Relaxed structures: amorphous Y47Si39Zr14 oxynitride with 5% N

A learned potential made each cell by melting and quenching, and DFT then relaxed it at 0 K.

A cell of the glass, with its volume free (N3O59Si14Y17Zr5), relaxed in r2SCAN+rVV10:
98
Lattice="10.8299 0 0 0 10.8299 0 0 0 10.8299" pbc="T T T"
Zr 3.929 1.472 0.253
O 2.194 2.678 0.294
Si 1.088 10.427 0.371
Y 3.797 8.739 0.488
O 0.876 6.185 0.551
O 5.684 2.438 0.74
Y 6.932 10.762 0.789
Y 9.864 5.081 0.896
O 8.83 1.516 1.053
O 1.674 9.095 1.091
O 8.887 7.248 1.191
O 3.718 6.511 1.257
O 0.556 0.648 1.602
Y 5.568 4.786 1.592
O 7.854 4.536 1.822
Si 9.815 0.756 2.102
Y 0.125 7.888 2.116
O 5.265 9.257 2.094
O 3.466 0.97 2.177
O 2.949 4.294 2.192
O 9.031 10.149 2.337
O 0.047 3.84 2.574
Si 2.953 5.866 2.559
O 6.043 6.75 2.639
Y 1.801 2.464 2.657
O 1.946 7 3.131
O 6.88 0.387 3.166
Y 7.699 2.715 3.197
O 10.072 6.138 3.182
Si 5.876 8.24 3.232
O 9.779 1.527 3.515
Y 7.885 6.072 3.548
O 7.499 8.561 3.507
O 6.022 3.988 3.617
Si 8.018 10.114 3.719
O 0.03 9.103 3.848
Y 4.318 0.043 3.902
Si 10.521 4.732 3.885
O 3.915 5.838 3.894
O 2.581 9.632 4.393
O 9.06 4.24 4.499
O 2.183 1.748 4.634
N 5.132 8.576 4.703
O 0.877 4.85 4.948
Zr 3.251 7.574 4.857
Si 1.056 9.366 5.034
O 8.427 10.384 5.22
N 4.711 1.834 5.405
Y 4.858 4.559 5.413
O 7.599 2.221 5.527
O 6.971 5.895 5.561
Y 9.768 1.239 5.752
N 1.496 7.958 5.935
Si 3.063 2.001 5.98
O 0.484 10.535 6.009
Si 6.146 1.992 6.292
O 2.841 3.588 6.431
O 4.25 6.59 6.36
Zr 6.069 7.505 6.578
Y 8.291 4.316 6.75
O 10.385 3.216 6.801
O 6.079 3.492 7.049
Zr 0.989 4.557 6.964
O 2.7 0.881 7.113
O 9.9 5.85 7.239
O 8.236 8.046 7.295
O 6.23 0.894 7.47
Si 1.522 7.839 7.593
O 5.705 9.129 7.681
O 9.419 0.576 7.908
Si 9.469 7.237 7.976
O 1.797 6.329 8.087
O 10.78 8.241 8.102
O 6.294 6.169 8.179
Y 7.647 10.094 8.158
Y 0.794 10.612 8.205
O 2.409 9.013 8.313
Y 4.217 10.637 8.299
O 8.29 3.348 8.842
O 1.649 4.061 8.976
O 0.568 1.707 9.095
O 4.265 1.874 9.159
Y 6.141 2.867 9.268
O 9.008 6.824 9.513
Zr 9.282 1.819 9.613
Si 5.544 6.277 9.582
O 4.269 7.288 9.682
O 7.451 0.919 9.765
Si 1.102 2.929 9.964
O 4.986 4.803 10.087
Y 2.564 5.717 10.146
O 2.385 0.05 10.324
O 7.676 9.061 10.317
O 10.607 10.262 10.3
O 10.487 3.34 10.609
O 4.952 10.483 10.559
Si 8.061 7.53 10.666
O 6.658 6.647 10.75

A cell of the glass, with its volume free (N3O59Si14Y17Zr5), relaxed in r2SCAN+rVV10:
98
Lattice="11.0256 0 0 0 11.0256 0 0 0 11.0256" pbc="T T T"
O 5.959 1.975 0.003
O 3.404 1.386 0.325
O 9.237 7.655 0.297
Y 6.793 10.84 0.455
Y 1.796 10.722 0.65
O 10.434 5.262 0.739
Y 6.827 7.435 0.703
O 8.962 10.573 0.851
O 5.293 9.176 1.003
O 1.947 5.968 1.057
Zr 10.288 2.895 1.333
Y 3.504 7.414 1.31
O 1.167 3.442 1.443
O 8.083 3.461 1.48
Y 3.281 2.932 2.135
O 0.242 10.083 2.123
O 5.317 6.425 2.22
O 2.821 9.352 2.205
Si 9.775 10.692 2.28
O 6.374 0.07 2.526
Zr 0.724 5.477 2.561
O 9.928 1.274 2.658
Zr 4.485 10.414 2.754
Si 8.323 4.188 2.923
N 9.994 4.045 3.132
O 10.762 7.117 3.056
N 3.262 1.059 3.24
O 7.078 8.029 3.202
O 7.665 5.663 3.27
O 2.441 6.794 3.378
O 4.966 3.598 3.465
Si 6.284 6.629 3.485
O 9.029 9.969 3.525
Y 1.293 8.694 3.683
O 1.898 4.246 3.866
O 7.634 3.243 4.116
Y 9.092 7.8 4.253
O 4.956 9.551 4.428
Si 6.011 3.001 4.531
Y 7.044 10.436 4.613
Si 2.634 0.841 4.807
Y 9.749 2.273 4.751
O 6.042 1.42 4.877
O 5.554 6.373 4.921
O 1.314 1.863 4.982
O 2.158 10.313 4.986
Y 3.318 5.857 5.077
Si 1.337 3.501 5.234
O 10.868 8.537 5.395
O 10.89 3.744 5.769
O 7.868 8.707 5.834
O 5.791 3.664 6.04
O 2.255 7.631 5.958
O 3.585 0.999 6.164
O 8.602 1.01 6.205
O 2.507 4.059 6.192
Y 3.825 9.631 6.336
Si 0.749 7.938 6.597
O 6.014 10.459 6.892
Y 6.236 5.659 7.041
O 10.977 6.559 7.047
Y 5.718 1.564 7.068
O 8.384 5.79 7.157
Zr 7.34 9.056 7.689
Si 8.741 1.091 7.83
O 4.061 5.566 7.849
O 0.88 8.963 7.818
Si 9.595 6.521 7.908
O 5.738 7.875 7.852
Y 2.965 3.48 8.173
O 10.263 1.503 8.271
O 9.108 8.016 8.342
O 7.577 2.095 8.395
O 3.267 9.172 8.359
O 8.493 10.671 8.55
O 4.375 2.04 8.824
O 1.027 3.228 9.128
O 5.975 4.689 9.128
Si 1.858 8.72 9.234
O 10.005 5.839 9.373
O 1.675 7.114 9.411
Si 4.576 5.532 9.467
Si 10.867 2.217 9.6
Zr 4.825 8.789 9.702
O 5.106 10.893 9.916
O 7.024 8.989 10.04
Y 9.663 9.397 10.03
O 3.397 4.537 10.074
O 0.747 9.676 10.091
Y 1.197 5.274 10.248
Si 4.632 1.372 10.279
O 9.636 3.057 10.315
Y 7.402 3.489 10.283
N 4.891 6.857 10.456
O 2.942 8.973 10.669
O 0.265 1.295 10.877
O 7.84 5.595 10.919
Si 9.361 6.108 10.888

A cell of the glass, with its volume free (N3O59Si14Y17Zr5), relaxed in r2SCAN+rVV10:
98
Lattice="10.9503 0 0 0 10.9503 0 0 0 10.9503" pbc="T T T"
N 5.281 3.895 0.293
Si 6.718 9.378 0.297
O 3.848 0.465 0.397
Si 3.785 4.551 0.513
Zr 4.36 7.755 0.506
O 1.125 9.632 0.735
O 9.514 1.748 0.926
O 0.005 4.474 0.887
O 7.95 8.835 1.213
Zr 6.779 4.826 1.439
O 5.404 9.541 1.391
Si 4.634 0.049 1.748
O 0.137 7.56 1.739
Y 1.328 2.813 1.848
O 5.88 6.731 1.752
O 2.904 7.918 1.825
Si 1.416 8.56 1.905
O 5.776 1.121 1.981
O 3.149 4.853 1.973
O 7.907 3.232 2.217
O 8.423 6.065 2.283
Si 9.221 2.283 2.447
Y 10.535 5.588 2.731
O 1.315 1.013 2.943
Zr 7.393 7.626 2.931
O 10.404 3.168 3.068
O 3.701 10.784 3.057
O 8.662 1.08 3.391
O 5.766 4.239 3.395
O 1.543 9.339 3.351
Si 2.748 5.231 3.518
Y 6.54 2.15 3.635
O 1.541 6.296 3.601
Si 2.159 10.849 3.661
O 2.262 3.767 4.026
O 9.136 8.348 4.109
O 6.721 9.259 4.106
Si 5.47 5.313 4.619
N 3.886 5.901 4.594
O 6.736 6.363 4.571
O 9.79 5.929 4.838
Y 8.622 10.406 4.806
Y 2.631 7.944 5.01
O 6.35 0.478 5.248
Si 9.945 7.486 5.287
O 2.185 10.819 5.282
O 0.472 8.141 5.368
Si 5.938 9.822 5.422
O 7.702 2.827 5.585
O 4.458 9.273 5.621
Y 8.121 4.944 5.915
O 5.652 4.469 6.031
O 4.258 2.101 6.16
Y 3.099 4.064 6.173
O 1.643 2.473 6.695
O 9.56 10.857 6.734
Zr 6.189 2.252 6.785
N 9.374 7.756 6.842
O 6.737 9.391 6.806
Zr 2.852 0.838 6.99
O 9.982 3.952 6.958
O 1.312 5.618 7.011
O 2.533 8.349 7.188
Y 10.626 1.785 7.304
Y 0.416 9.097 7.367
Si 0.111 4.864 7.728
O 7.668 5.868 7.893
O 1.143 0.14 8.032
Y 4.752 8.796 7.956
O 6.803 0.916 8.1
O 4.595 6.706 8.091
Si 8.879 6.932 8.196
Y 8.104 10.227 8.427
O 4.095 10.874 8.372
O 5.838 3.194 8.503
O 3.223 4.462 8.458
O 10.113 5.821 8.743
Y 2.483 6.775 8.754
O 0.747 3.83 8.929
O 2.94 1.915 9.032
Y 5.804 5.223 9.108
O 9.672 2.03 9.324
Si 2.344 3.381 9.262
O 8.633 8.049 9.342
O 0.659 8.137 9.272
Y 5.361 1.47 9.836
O 3.39 8.612 9.943
Y 2.235 10.654 10.029
O 9.821 10.547 10.1
O 6.045 8.275 10.238
Y 9.628 4.095 10.296
O 6.904 10.732 10.413
Si 10.243 1.093 10.556
O 7.712 4.986 10.622
O 3.752 5.983 10.639
O 0.851 1.381 10.855
O 2.523 3.646 10.881
Y 10.191 8.52 10.882

A cell of the glass, with its volume free (N3O59Si14Y17Zr5), relaxed in r2SCAN+rVV10:
98
Lattice="10.9761 0 0 0 10.9761 0 0 0 10.9761" pbc="T T T"
O 0.904 4.869 0.001
O 3.617 0.403 0.232
Y 7.695 1.777 0.263
O 8.845 5.418 0.329
O 4.016 8.554 0.252
O 1.803 2.209 0.45
O 5.341 6.189 0.416
O 9.191 10.925 0.408
N 4.426 3.245 0.487
O 6.665 8.68 0.599
O 0.798 10.128 0.594
O 9.61 8.481 0.71
O 2.834 6.258 1.013
Si 4.245 7.186 1.144
O 6.691 0.141 1.275
O 7.469 3.369 1.748
Zr 8.027 9.578 1.669
Y 5.622 4.483 1.912
Y 1.869 0.454 2.068
Y 1.41 4.176 2.12
O 10.539 3.103 2.468
Zr 8.844 4.664 2.489
O 10.6 5.821 2.484
O 4.475 7.231 2.728
O 2.643 2.504 2.944
O 3.274 10.005 3.058
O 7.452 5.822 3.212
O 8.565 8.687 3.36
O 0.27 0.442 3.478
O 8.444 0.421 3.626
O 1.865 5.826 3.695
Si 0.397 6.541 3.689
O 0.626 8.144 3.662
O 5.936 10.409 3.741
O 5.115 3.407 3.789
Zr 10.057 2.003 4.077
Si 3.741 2.614 4.128
Si 4.348 10.525 4.153
Y 2.985 7.765 4.283
O 8.764 3.621 4.375
Y 10.108 9.801 4.511
Si 7.191 0.032 4.649
O 4.025 1.078 4.579
Y 7.71 7.483 4.914
O 10.592 6.118 5.136
O 0.417 3.073 5.302
O 3.07 3.506 5.314
Y 6.749 3.476 5.43
O 4.119 9.477 5.385
O 6.665 1.275 5.512
O 7.608 9.851 5.702
O 9.878 0.748 5.901
O 6.754 5.599 5.949
O 4.067 6.452 6.051
O 1.519 7.748 6.106
Si 1.783 3.107 6.202
N 9.633 8.334 6.163
Si 10.928 7.335 6.325
O 6.166 7.896 6.604
Si 5.558 6.365 6.725
O 2.172 1.681 6.827
Y 10.142 4.403 6.817
O 8.457 2.836 6.916
Si 9.424 1.539 7.253
O 1.466 4.241 7.328
O 5.593 3.16 7.377
Zr 4.772 9.276 7.39
O 4.306 0.335 7.62
Y 2.441 6.377 7.637
O 0.031 6.457 7.69
Y 6.401 1.251 7.809
O 10.68 2.286 7.926
Y 8.543 9.321 7.881
Si 2.908 1.024 8.089
O 8.549 0.568 8.221
O 5.41 6.008 8.3
O 3.386 8.335 8.334
O 1.918 0.014 8.795
N 6.134 9.548 8.927
O 9.725 4.745 8.981
O 8.334 7.448 8.959
O 3.217 2.236 9.224
Y 5.055 4 9.324
O 10.476 9.302 9.416
O 3.057 5.198 9.463
Y 0.599 3.026 9.702
Y 6.43 7.381 9.811
O 6.015 1.19 9.938
O 7.246 3.789 9.886
O 1.438 7.178 9.918
Y 10.114 6.865 9.955
Y 2.172 9.293 10
Si 8.77 4.222 10.189
Si 2.125 5.862 10.582
O 9.583 2.871 10.669
Zr 5.489 10.371 10.826
Si 3.404 2.051 10.94
Si 10.294 9.791 10.961

A cell of the glass, with its volume free (N3O59Si14Y17Zr5), relaxed in r2SCAN+rVV10:
98
Lattice="11.0615 0 0 0 11.0615 0 0 0 11.0615" pbc="T T T"
Y 10.824 2.82 0.189
Si 6.801 8.092 0.233
O 10.602 0.692 0.277
O 9.454 8.974 0.354
Y 8.587 0.043 0.502
O 10.601 6.717 0.47
O 5.236 7.742 0.58
Si 6.118 1.942 0.854
O 7.665 6.87 0.911
O 6.924 9.593 0.857
Zr 4.848 9.856 1.128
O 5.378 3.28 1.221
O 3.286 4.611 1.175
Y 5.728 5.416 1.233
O 2.251 7.143 1.228
O 5.006 0.834 1.285
O 2.826 9.758 1.409
O 0.513 9.179 1.682
O 7.426 1.694 1.829
Y 3.313 2.303 1.814
Si 9.946 8.921 1.93
Y 9.401 5.568 2.046
Si 1.962 8.519 2.007
N 9.636 3.188 2.149
O 1.189 2.371 2.219
O 7.389 4.497 2.49
O 9.351 10.272 2.607
Si 8.055 2.986 2.671
O 9.86 7.637 2.909
O 0.597 5.196 3.038
Y 2.764 5.59 3.217
O 5.159 9.748 3.223
O 4.949 6.06 3.38
O 6.968 7.739 3.512
Zr 0.067 3.162 3.607
O 2.097 8.13 3.57
O 3.474 3.46 3.684
O 7.732 2.604 4.222
Si 6.305 9.144 4.184
O 2.894 0.937 4.41
Si 5.971 6.766 4.403
O 9.567 5.021 4.461
Y 0.124 6.832 4.526
Y 9.425 10.86 4.843
O 10.374 1.801 4.912
Si 2.986 2.47 4.881
Y 2.349 9.92 4.933
O 7.376 10.034 4.931
Zr 8.008 4.239 5.331
O 5.464 8.101 5.307
O 0.201 9.537 5.322
O 1.574 3.126 5.39
O 2.034 5.965 5.371
O 6.692 5.828 5.516
O 4.065 2.718 6.093
O 10.354 6.965 6.482
O 2.46 9.239 6.901
O 9.318 0.466 7.038
O 8.728 3.595 6.978
Y 2.189 4.587 6.99
Y 10.56 2.355 7.256
Y 6.807 8.02 7.431
Si 4.855 2.893 7.487
O 0.062 4.655 7.512
Y 0.395 8.719 7.461
O 8.834 8.981 7.529
O 6.387 2.512 7.65
Si 10.173 5.933 7.699
O 5.621 9.735 7.664
O 4.514 4.478 7.76
O 1.667 2.47 8.066
Si 9.169 10.418 8.214
O 8.627 5.882 8.268
O 4.857 7.06 8.353
O 4.167 1.825 8.536
Y 3.739 9.076 8.661
Y 6.075 0.406 8.826
O 10.679 10.214 8.832
O 10.831 6.843 8.942
Si 4.61 5.606 9.038
Y 7.917 3.658 9.114
Si 2.605 1.727 9.171
O 2.337 0.146 9.341
O 9.731 2.573 9.325
O 8.117 10.842 9.357
N 2.993 5.448 9.61
O 1.763 8.425 9.606
O 7.288 7.94 9.743
O 5.812 5.085 9.995
Zr 9.025 6.769 10.234
O 4.814 10.26 10.211
O 6.796 1.827 10.465
Zr 1.271 6.672 10.522
N 2.613 2.554 10.647
Y 0.87 10.29 10.649
Si 2.586 4.239 10.782
O 8.847 4.869 10.806
O 0.988 4.636 10.905

A cell of the glass, with its volume free (N3O59Si14Y17Zr5), relaxed in r2SCAN+rVV10:
98
Lattice="10.804 0 0 0 10.804 0 0 0 10.804" pbc="T T T"
O 2.44 2.711 0.015
O 10.557 2.969 0.053
Y 5.931 5.404 0.111
O 9.066 8.963 0.116
O 5.822 9.191 0.181
O 5.216 2.687 0.386
O 2.952 8.613 0.488
O 9.467 5.591 0.621
O 0.649 0.184 0.997
Zr 2.499 10.488 1.052
Y 2.759 6.57 1.218
O 1.503 4.606 1.344
O 7.48 3.629 1.393
O 6.522 0.977 1.498
Si 6.235 2.642 1.636
O 4.424 5.035 1.61
Si 6.066 8.639 1.704
O 9.082 0.772 1.762
O 6.374 7.06 1.779
Y 9.085 7.473 1.791
Y 9.633 3.497 2.037
O 0.43 7.517 2.084
Y 3.295 3.157 2.193
O 7.498 9.353 2.169
Si 7.728 0.16 2.303
O 2.949 1.046 2.459
O 4.942 9.333 2.674
N 2.174 9.321 3.013
O 5.577 2.939 3.097
O 3.748 7.111 3.183
Si 0.861 8.294 3.443
O 9.925 5.146 3.526
Si 3.656 8.697 3.488
O 0.585 2.706 3.679
Y 5.127 5.424 3.726
O 7.139 0.381 3.818
Y 1.232 0.485 3.89
O 8.473 7.282 3.938
O 3.22 4.38 3.958
O 8.931 2.566 4.111
O 10.589 9.287 4.172
O 7.415 4.785 4.526
Si 8.745 5.758 4.46
O 1.251 7.167 4.577
Y 1.315 4.908 4.756
Si 10.31 2.498 4.97
Y 6.934 2.597 4.955
O 3.753 8.959 5.091
Si 6.896 10.354 5.218
O 6.222 8.901 5.447
O 10.56 1.048 5.644
N 2.491 0.733 5.677
O 5.735 6.3 5.672
O 8.332 10.336 5.872
O 5.982 0.676 5.976
O 9.174 6.032 6.021
Y 9.281 8.34 5.975
O 10.801 3.619 6.055
Zr 3.983 10.62 6.322
Y 2.399 7.712 6.419
O 5.602 3.477 6.535
Si 5.862 7.644 6.516
O 2.373 5.581 6.569
O 8.252 2.847 6.916
Y 7.422 5.058 7.07
O 0.379 8.463 7.13
Y 0.878 0.099 7.381
O 4.515 7.687 7.424
O 7.192 7.502 7.46
O 2.83 9.746 7.684
Y 7.972 0.775 7.763
Si 5.374 3.179 8.102
O 8.916 9.44 8.126
Y 10.371 3.218 8.225
Y 3.144 5.344 8.514
O 1.591 1.761 8.558
O 3.804 2.97 8.572
O 5.917 9.933 8.602
O 9.916 1.116 8.705
O 6.14 1.871 8.661
O 5.795 4.607 8.777
O 8.926 4.8 8.829
O 1.998 7.374 8.778
Si 0.532 8.109 8.764
O 10.203 7.061 9.256
Zr 7.581 8.793 9.334
O 1.251 4.547 9.381
Y 3.956 8.727 9.372
Si 2.903 1.849 9.476
O 0.56 9.577 9.458
Si 9.13 5.994 9.893
O 7.793 0.191 10.009
O 7.663 6.765 10.038
N 3.656 0.439 10.07
Zr 5.777 0.603 10.241
O 4.15 6.458 10.164
Zr 9.896 10.76 10.528
Si 1.149 3.767 10.8
